Relaxed structures from a DFT study of Ru(EtCp)2 adsorbed on amorphous Si3N4 with 4.3 NH2 and 4.3 NH per nm²

They can include metastable forms and reference structures, such as a clean host or a free molecule. Learned potentials proposed many of the starting structures, and made any amorphous part.

A slab (C14H46N46RuSi31), relaxed in r2SCAN+rVV10 with the first 39 atoms held:
138
Lattice="10.7284 0 0 0.5929 10.8538 0 0 0 33" pbc="T T F"
H 2.188 4.547 5
H 5.754 2.33 5.18
H 10.494 4.261 5.169
H 3.997 7.335 5.398
H 6.981 8.052 5.417
H 3.483 2.948 5.589
H 6.258 10.457 5.727
H 5.228 4.859 5.786
Si 1.007 4.577 5.898
H 1.956 8.568 6.009
H 10.335 1.802 6.179
N 3.734 6.919 6.282
Si 5.192 1.868 6.478
N 3.711 2.662 6.536
N 8.811 6.255 6.483
H 2.967 10.382 6.474
N 5.474 0.144 6.553
H 8.732 0.884 6.606
H 11.187 8.916 6.608
N 0.959 6.191 6.706
Si 7.428 7.49 6.714
N 8.138 0.096 6.828
Si 4.791 5.75 6.882
Si 2.231 7.385 6.867
N 10.335 8.554 7.019
N 1.193 3.546 7.276
Si 10.277 6.88 7.401
N 3.258 10.443 7.433
Si 10.619 2.415 7.501
N 6.178 6.616 7.522
Si 6.697 0.455 7.707
N 6.376 2.136 7.84
Si 2.889 3.427 7.774
Si 9.291 9.658 7.783
Si 8.696 4.95 7.914
N 7.897 8.588 7.904
N 9.094 3.269 7.985
N 3.942 4.813 8.137
N 2.371 7.853 8.543
Si 2.26 0.795 8.617
N 0.537 1.136 8.56
Si 3.487 9.261 8.629
Si 7.5 3.027 8.839
N 9.798 5.966 8.782
N 7.275 4.739 8.893
N 3.071 2.265 9.004
N 4.98 8.626 9.004
Si 6.64 8.915 9.04
Si 6.427 6.2 9.215
N 7.099 10.53 9.342
N 9.643 10.522 9.321
Si 3.925 5.094 9.825
N 3.427 10.559 9.806
Si 10.528 0.269 9.904
Si 1.964 7.064 10.104
N 7.047 7.586 10.092
N 5.016 6.283 10.248
N 2.301 5.341 10.289
Si 10.027 5.743 10.437
N 7.798 2.453 10.459
Si 8.418 10.341 10.511
Si 3.651 2.454 10.629
N 4.642 3.79 10.597
Si 4.704 7.942 10.619
N 0.96 9.672 10.601
N 10.516 4.113 10.793
N 11.104 7.046 10.759
N 3.036 7.987 11.145
N 4.735 1.273 11.251
N 10.501 1.353 11.278
Si 9.45 2.76 11.277
Si 4.373 10.708 11.263
Si 1.43 4.246 11.378
Si 10.632 8.572 11.417
N 8.951 8.865 11.388
Si 6.452 1.781 11.539
H 5.11 4.009 11.473
N 8.72 6.016 11.505
Si 7.913 7.504 11.548
N 2.227 2.715 11.599
N 5.268 9.283 11.583
Si 2.14 9.362 11.828
N 7.374 0.39 11.901
H 8.561 5.318 12.221
Si 1.297 1.402 12.28
N 2.935 10.817 12.31
H 5.701 9.101 12.48
H 7.778 10.662 12.706
N 6.226 2.903 12.815
N 9.073 3.223 12.916
N 0.861 8.804 12.868
N 1.299 4.858 13.006
N 7.023 7.58 13.027
H 0.93 5.801 13.072
H 7.047 3.371 13.181
H 9.854 3.753 13.296
H 6.596 6.724 13.356
H 8.915 2.435 13.536
H 5.513 2.717 13.503
H 2.161 4.817 13.538
H 0.979 8.129 13.609
H 7.447 8.067 13.809
N 0.981 1.761 13.922
H 9.173 9.647 13.937
H 0.771 2.721 14.154
H 4.489 0.409 14.261
H 9.714 7.313 14.326
H 0.398 1.122 14.446
H 7.62 1.244 14.55
H 5.478 8.604 14.755
C 9.132 10.085 14.923
H 3.831 2.648 15.064
H 3.044 0.329 15.216
C 8.084 0.551 15.238
C 4.12 0.525 15.285
C 9.72 7.047 15.386
H 10.283 6.118 15.491
H 8.684 6.86 15.677
C 5.664 9.006 15.74
C 4.328 1.958 15.75
H 5.393 2.205 15.806
H 0.649 8.292 15.975
C 9.638 9.483 16.119
C 5.357 10.342 16.148
C 10.32 8.156 16.242
Ru 7.508 9.988 16.399
C 8.313 0.774 16.632
H 3.896 2.125 16.739
H 6.507 7.258 16.869
C 6.203 8.294 16.856
H 8.076 1.673 17.18
C 9.495 10.443 17.17
H 10.313 7.854 17.293
C 5.71 10.447 17.532
C 6.232 9.189 17.967
H 5.019 0.477 18.143
H 9.791 10.292 18.198
H 6.581 8.957 18.962

A slab (C14H46N46RuSi31), relaxed in r2SCAN+rVV10 with the first 39 atoms held:
138
Lattice="10.7284 0 0 0.5929 10.8538 0 0 0 33" pbc="T T F"
H 2.188 4.547 5
H 5.754 2.33 5.18
H 10.494 4.261 5.169
H 3.997 7.335 5.398
H 6.981 8.052 5.417
H 3.483 2.948 5.589
H 6.258 10.457 5.727
H 5.228 4.859 5.786
Si 1.007 4.577 5.898
H 1.956 8.568 6.009
H 10.335 1.802 6.179
N 3.734 6.919 6.282
Si 5.192 1.868 6.478
N 3.711 2.662 6.536
N 8.811 6.255 6.483
H 2.967 10.382 6.474
N 5.474 0.144 6.553
H 8.732 0.884 6.606
H 11.187 8.916 6.608
N 0.959 6.191 6.706
Si 7.428 7.49 6.714
N 8.138 0.096 6.828
Si 4.791 5.75 6.882
Si 2.231 7.385 6.867
N 10.335 8.554 7.019
N 1.193 3.546 7.276
Si 10.277 6.88 7.401
N 3.258 10.443 7.433
Si 10.619 2.415 7.501
N 6.178 6.616 7.522
Si 6.697 0.455 7.707
N 6.376 2.136 7.84
Si 2.889 3.427 7.774
Si 9.291 9.658 7.783
Si 8.696 4.95 7.914
N 7.897 8.588 7.904
N 9.094 3.269 7.985
N 3.942 4.813 8.137
N 2.371 7.853 8.543
Si 2.251 0.796 8.61
N 0.53 1.138 8.566
Si 3.476 9.261 8.636
Si 7.494 3.033 8.84
N 9.798 5.969 8.786
N 7.272 4.745 8.888
N 3.067 2.262 8.996
N 4.976 8.633 8.993
Si 6.627 8.922 9.014
Si 6.418 6.204 9.221
N 7.101 10.53 9.344
N 9.649 10.506 9.311
Si 3.919 5.093 9.825
N 3.396 10.564 9.806
Si 10.526 0.254 9.904
Si 1.985 7.08 10.119
N 6.983 7.627 10.129
N 5.009 6.279 10.246
N 2.301 5.351 10.283
Si 10.039 5.74 10.442
N 7.78 2.459 10.46
Si 8.43 10.294 10.495
Si 3.642 2.445 10.619
N 4.633 3.783 10.599
Si 4.76 7.953 10.632
N 0.962 9.668 10.622
N 10.528 4.107 10.808
N 0.395 7.039 10.779
N 3.068 8.021 11.148
N 4.722 1.253 11.222
N 10.46 1.347 11.279
Si 9.428 2.781 11.269
Si 4.33 10.707 11.265
Si 1.458 4.263 11.393
Si 10.64 8.559 11.437
N 8.964 8.834 11.357
Si 6.43 1.746 11.515
H 5.063 4.019 11.487
N 8.691 5.988 11.467
N 2.216 2.697 11.585
Si 7.92 7.487 11.565
N 5.221 9.29 11.674
H 6.187 9.554 11.833
N 7.257 0.28 11.863
Si 2.135 9.361 11.869
Si 1.254 1.404 12.234
H 8.626 5.333 12.241
N 2.918 10.841 12.323
H 7.622 0.04 12.772
N 6.224 2.799 12.837
N 9.013 3.227 12.9
N 0.842 8.817 12.889
N 1.537 4.962 12.968
H 6.907 3.48 13.127
H 1.082 5.856 13.093
N 7.149 7.496 13.095
H 6.482 6.763 13.302
H 8.532 2.514 13.435
H 5.426 2.713 13.443
H 9.866 3.439 13.411
H 6.812 8.352 13.506
H 1.315 4.336 13.732
H 0.943 8.213 13.691
N 0.78 1.851 13.84
H 4.51 8.591 13.829
H 5.666 10.639 14.111
H 10.764 1.274 14.216
H 2.862 6.523 14.269
H 1.555 1.801 14.491
H 5.544 4.791 14.619
C 3.892 8.459 14.705
H 3.903 2.982 14.915
C 3.002 7.365 14.934
C 5.817 10.758 15.187
H 5.715 0.866 15.348
H 3.229 0.611 15.534
H 6.488 9.966 15.529
C 5.387 4.402 15.63
H 3.227 4.466 15.593
H 7.167 6.752 15.603
C 4.022 3.727 15.707
H 6.174 3.654 15.797
C 3.793 9.369 15.805
C 4.488 10.687 15.93
C 2.335 7.599 16.179
C 6.497 6.614 16.439
Ru 4.47 7.409 16.53
C 5.568 5.533 16.594
H 1.596 6.96 16.637
H 3.884 3.212 16.66
C 2.826 8.831 16.714
H 4.042 0.063 16.99
C 6.388 7.471 17.577
H 2.521 9.285 17.646
C 4.894 5.728 17.844
H 6.962 8.367 17.756
H 4.13 5.089 18.258
C 5.395 6.924 18.445
H 5.081 7.334 19.393

A slab (C14H46N46RuSi31), relaxed in r2SCAN+rVV10 with the first 39 atoms held:
138
Lattice="10.7284 0 0 0.5929 10.8538 0 0 0 33" pbc="T T F"
H 2.188 4.547 5
H 5.754 2.33 5.18
H 10.494 4.261 5.169
H 3.997 7.335 5.398
H 6.981 8.052 5.417
H 3.483 2.948 5.589
H 6.258 10.457 5.727
H 5.228 4.859 5.786
Si 1.007 4.577 5.898
H 1.956 8.568 6.009
H 10.335 1.802 6.179
N 3.734 6.919 6.282
Si 5.192 1.868 6.478
N 3.711 2.662 6.536
N 8.811 6.255 6.483
H 2.967 10.382 6.474
N 5.474 0.144 6.553
H 8.732 0.884 6.606
H 11.187 8.916 6.608
N 0.959 6.191 6.706
Si 7.428 7.49 6.714
N 8.138 0.096 6.828
Si 4.791 5.75 6.882
Si 2.231 7.385 6.867
N 10.335 8.554 7.019
N 1.193 3.546 7.276
Si 10.277 6.88 7.401
N 3.258 10.443 7.433
Si 10.619 2.415 7.501
N 6.178 6.616 7.522
Si 6.697 0.455 7.707
N 6.376 2.136 7.84
Si 2.889 3.427 7.774
Si 9.291 9.658 7.783
Si 8.696 4.95 7.914
N 7.897 8.588 7.904
N 9.094 3.269 7.985
N 3.942 4.813 8.137
N 2.371 7.853 8.543
Si 2.261 0.795 8.616
N 0.538 1.138 8.563
Si 3.483 9.261 8.629
Si 7.496 3.029 8.839
N 9.806 5.955 8.786
N 7.275 4.741 8.895
N 3.077 2.26 8.995
N 4.977 8.626 8.997
Si 6.636 8.918 9.037
Si 6.423 6.2 9.216
N 7.098 10.531 9.341
N 9.641 10.522 9.316
Si 3.915 5.098 9.822
N 3.425 10.559 9.808
Si 10.524 0.266 9.897
Si 1.961 7.07 10.098
N 7.031 7.593 10.1
N 5.011 6.283 10.248
N 2.288 5.347 10.262
N 7.787 2.459 10.459
Si 10.041 5.741 10.451
Si 8.418 10.343 10.509
Si 3.648 2.448 10.621
N 4.626 3.793 10.598
Si 4.701 7.944 10.614
N 0.97 9.677 10.597
N 10.529 4.112 10.844
N 11.106 7.058 10.755
N 3.033 7.992 11.141
N 4.737 1.27 11.239
N 10.474 1.348 11.274
Si 9.433 2.769 11.281
Si 4.376 10.707 11.263
Si 1.473 4.263 11.398
Si 10.635 8.58 11.412
N 8.957 8.867 11.373
Si 6.443 1.78 11.54
H 5.071 4.024 11.481
N 8.732 6.032 11.515
Si 7.913 7.513 11.544
N 2.217 2.69 11.577
N 5.259 9.278 11.588
Si 2.145 9.368 11.834
N 7.372 0.391 11.899
Si 1.264 1.397 12.229
H 8.507 5.289 12.169
N 2.942 10.831 12.319
H 5.78 9.123 12.445
H 7.792 10.665 12.708
N 6.18 2.868 12.835
N 8.989 3.194 12.91
N 1.647 5.001 12.943
N 0.854 8.829 12.862
H 1.407 5.98 13.011
N 7.031 7.643 13.035
H 6.913 3.447 13.213
H 6.334 6.927 13.212
H 8.571 2.428 13.428
H 5.362 2.776 13.413
H 9.815 3.474 13.43
H 1.318 4.486 13.748
H 0.883 8.243 13.683
N 0.775 1.842 13.829
H 9.793 6.153 13.845
H 7.633 7.714 13.853
H 9.447 9.869 13.863
H 10.703 1.331 14.182
H 1.523 1.762 14.508
C 9.784 6.191 14.925
C 9.325 9.845 14.935
H 7.128 9.536 15.232
H 7.632 5.818 15.424
H 1.205 6.547 15.444
H 0.702 10.108 15.633
C 8.11 9.659 15.665
C 8.639 6.017 15.761
C 10.915 6.398 15.773
C 10.388 9.969 15.881
Ru 9.477 8.006 16.114
C 9.067 6.12 17.12
C 10.479 6.36 17.137
H 5.618 9.175 17.068
C 8.412 9.661 17.066
C 9.826 9.86 17.19
H 2.536 6.824 17.421
H 6.484 7.723 17.569
H 1.632 8.288 17.806
C 6.199 8.731 17.879
H 8.44 6.022 17.994
H 10.365 9.917 18.124
C 1.876 7.284 18.159
C 7.437 9.561 18.197
C 0.609 6.462 18.358
H 7.128 10.575 18.484
H 0.881 5.449 18.681
H 5.545 8.656 18.749
H 2.436 7.37 19.091
H 7.954 9.144 19.066
H 10.739 6.888 19.17

A slab (C14H46N46RuSi31), relaxed in r2SCAN+rVV10 with the first 39 atoms held:
138
Lattice="10.7284 0 0 0.5929 10.8538 0 0 0 33" pbc="T T F"
H 2.188 4.547 5
H 5.754 2.33 5.18
H 10.494 4.261 5.169
H 3.997 7.335 5.398
H 6.981 8.052 5.417
H 3.483 2.948 5.589
H 6.258 10.457 5.727
H 5.228 4.859 5.786
Si 1.007 4.577 5.898
H 1.956 8.568 6.009
H 10.335 1.802 6.179
N 3.734 6.919 6.282
Si 5.192 1.868 6.478
N 3.711 2.662 6.536
N 8.811 6.255 6.483
H 2.967 10.382 6.474
N 5.474 0.144 6.553
H 8.732 0.884 6.606
H 11.187 8.916 6.608
N 0.959 6.191 6.706
Si 7.428 7.49 6.714
N 8.138 0.096 6.828
Si 4.791 5.75 6.882
Si 2.231 7.385 6.867
N 10.335 8.554 7.019
N 1.193 3.546 7.276
Si 10.277 6.88 7.401
N 3.258 10.443 7.433
Si 10.619 2.415 7.501
N 6.178 6.616 7.522
Si 6.697 0.455 7.707
N 6.376 2.136 7.84
Si 2.889 3.427 7.774
Si 9.291 9.658 7.783
Si 8.696 4.95 7.914
N 7.897 8.588 7.904
N 9.094 3.269 7.985
N 3.942 4.813 8.137
N 2.371 7.853 8.543
Si 2.262 0.794 8.616
N 0.54 1.14 8.561
Si 3.483 9.261 8.629
Si 7.496 3.029 8.838
N 9.803 5.96 8.788
N 7.274 4.74 8.893
N 3.081 2.259 8.994
N 4.977 8.625 8.999
Si 6.637 8.916 9.038
Si 6.421 6.198 9.216
N 7.098 10.53 9.343
N 9.639 10.525 9.313
Si 3.913 5.097 9.822
N 3.428 10.559 9.808
Si 10.522 0.268 9.892
Si 1.959 7.068 10.099
N 7.03 7.589 10.099
N 5.009 6.281 10.249
N 2.284 5.344 10.254
N 7.787 2.459 10.459
Si 10.042 5.743 10.451
Si 8.42 10.34 10.509
Si 3.653 2.442 10.619
N 4.624 3.793 10.6
Si 4.699 7.943 10.614
N 0.968 9.678 10.585
N 10.53 4.111 10.83
N 11.108 7.056 10.763
N 3.031 7.99 11.144
N 4.742 1.267 11.242
N 10.475 1.349 11.271
Si 9.435 2.772 11.274
Si 4.38 10.704 11.264
Si 1.471 4.253 11.386
Si 10.634 8.585 11.414
N 8.954 8.862 11.366
Si 6.449 1.774 11.545
H 5.073 4.027 11.479
N 8.734 6.029 11.518
Si 7.913 7.509 11.543
N 2.217 2.679 11.569
N 5.261 9.273 11.591
Si 2.138 9.372 11.826
N 7.385 0.389 11.901
Si 1.265 1.391 12.223
H 8.542 5.304 12.201
N 2.944 10.828 12.317
H 5.765 9.12 12.459
H 7.837 10.662 12.715
N 6.193 2.856 12.844
N 9.006 3.209 12.904
N 1.655 4.941 12.943
N 0.847 8.845 12.86
N 7.027 7.629 13.037
H 1.376 5.89 13.136
H 6.906 3.474 13.197
H 6.32 6.921 13.203
H 8.58 2.454 13.433
H 5.357 2.797 13.4
H 9.847 3.479 13.406
H 1.504 4.351 13.748
H 0.93 8.224 13.656
N 0.786 1.812 13.84
H 10.074 6.509 13.823
H 3.151 7.063 13.812
H 7.623 7.666 13.856
H 10.729 1.262 14.17
H 1.544 1.681 14.501
C 10.143 6.556 14.901
C 3.077 7.218 14.88
H 2.583 9.389 15.041
H 10.627 4.441 15.441
H 9.708 8.705 15.362
C 2.782 8.45 15.537
H 3.506 5.183 15.699
C 9.928 7.709 15.719
C 10.424 5.452 15.761
C 3.269 6.22 15.882
Ru 1.232 6.987 16.056
H 1.555 0.117 16.762
C 2.788 8.227 16.951
C 10.386 5.908 17.117
C 10.074 7.307 17.084
C 3.095 6.841 17.157
H 0.726 10.063 17.273
H 0.3 3.162 17.411
C 1.705 10.422 17.596
H 1.71 4.159 17.771
H 9.967 7.942 17.951
C 2.591 9.256 18.02
C 0.728 3.854 18.14
H 3.181 6.358 18.12
C 10.56 5.07 18.344
H 3.574 9.641 18.321
H 0.974 0.274 18.416
H 9.572 4.736 18.685
H 2.171 8.77 18.905
H 0.861 3.306 19.074
H 10.96 5.699 19.145

The free adsorbate (C14H18Ru), relaxed in r2SCAN+rVV10:
33
C14H18Ru
Ru 0.063 0.081 0.366
C -1.788 0.491 1.442
C -2.087 0.332 0.05
C -2.754 1.324 -0.85
C -2.504 2.777 -0.467
C -1.699 -0.999 -0.313
C -1.169 -1.652 0.842
C -1.221 -0.727 1.928
H -1.958 1.382 2.027
H -2.418 1.145 -1.875
H -3.835 1.131 -0.845
H -2.917 3.006 0.517
H -2.969 3.455 -1.184
H -1.433 2.985 -0.435
H -1.802 -1.431 -1.297
H -0.804 -2.666 0.89
H -0.897 -0.916 2.939
C 2.076 0.486 1.085
C 2.151 -0.472 0.023
C 2.75 -1.84 0.121
C 2.191 -2.837 -0.886
C 1.624 0.16 -1.15
C 1.23 1.492 -0.811
C 1.511 1.694 0.574
H 2.4 0.317 2.102
H 3.835 -1.757 -0.016
H 2.601 -2.212 1.138
H 1.107 -2.911 -0.789
H 2.622 -3.827 -0.733
H 2.416 -2.535 -1.91
H 1.538 -0.29 -2.126
H 0.807 2.218 -1.488
H 1.331 2.598 1.134
